Relaxed structures: InAs/In0.4375Al0.5625As0.9375Sb0.0625 on InAs(001)

Each layer is strained to the substrate's lattice, and an alloy is one quasirandom cell.

A superlattice of the two layers (Al12As47In36Sb), relaxed in r2SCAN:
96
Lattice="8.6069 0 0 0 8.6069 0 0 0 35.1905" pbc="T T T"
In 0.004 8.556 0.731
In 0.005 4.354 0.775
In 4.298 4.37 0.812
In 4.298 8.541 0.803
As 2.141 4.332 2.313
As 6.465 4.333 2.302
As 2.132 8.578 2.294
As 6.474 8.576 2.284
In 2.146 2.147 3.791
In 6.46 2.147 3.782
In 6.465 6.459 3.845
In 2.141 6.46 3.851
As 4.305 2.15 5.31
As 8.604 2.151 5.32
As 4.305 6.458 5.349
As 8.605 6.456 5.368
In 4.304 0.01 6.852
In 8.606 0.012 6.86
In 4.304 4.294 6.851
In 8.606 4.292 6.86
As 2.153 0.003 8.372
As 6.454 0.003 8.373
As 2.152 4.301 8.376
As 6.455 4.301 8.377
In 2.15 2.149 9.893
In 6.457 2.149 9.893
In 2.149 6.458 9.894
In 6.458 6.458 9.894
As 0 2.14 11.413
As 4.303 2.149 11.4
As 0 6.466 11.427
As 4.304 6.458 11.41
In 4.304 0.007 12.926
In -0.001 4.295 12.921
In 4.304 4.296 12.915
In -0.001 0.009 12.965
As 2.155 4.286 14.429
As 6.452 4.285 14.432
As 2.173 0.017 14.468
As 6.434 0.018 14.472
In 2.176 6.438 15.934
In 6.432 6.438 15.937
In 2.177 2.169 15.998
In 6.431 2.169 16.004
As 0.002 6.459 17.396
As 0.004 2.148 17.491
As 4.302 6.356 17.488
As 4.301 2.248 17.582
In 0.005 4.344 18.943
Al 4.3 4.344 18.925
In 0.005 8.565 18.956
In 4.3 8.566 18.957
As 6.343 4.407 20.335
As 2.266 4.414 20.352
As 2.15 8.501 20.482
As 6.458 8.508 20.466
In 2.18 2.191 21.807
In 6.43 2.192 21.801
Al 2.189 6.419 21.819
Al 6.424 6.419 21.786
As 8.59 6.334 23.072
As 4.327 6.45 23.18
As 4.307 2.15 23.34
As 0 2.252 23.276
Al 4.323 4.324 24.54
Al 4.324 8.582 24.548
Al 8.586 4.348 24.566
In 8.582 8.543 24.584
As 2.173 4.394 25.804
As 6.433 4.297 25.899
As 2.284 8.521 25.922
As 6.318 0.011 26.015
Al 2.301 6.419 27.212
Al 6.316 6.422 27.222
In 2.188 2.192 27.313
Al 6.41 2.19 27.32
Sb 0.007 6.46 28.524
As 8.501 2.154 28.67
As 4.308 6.332 28.662
As 4.404 2.265 28.796
In 4.322 8.56 30.137
In 8.585 0.033 30.218
Al 4.323 4.344 30.171
In 8.586 4.278 30.214
As 2.263 4.389 31.585
As 6.34 4.408 31.628
As 2.172 8.527 31.67
As 6.431 8.512 31.714
Al 2.171 6.437 33.008
In 2.199 2.176 33.058
In 6.41 2.178 33.072
Al 6.435 6.438 33.051
As 0.009 6.432 34.315
As 4.293 6.452 34.364
As 0.005 2.17 34.503
As 4.299 2.156 34.606
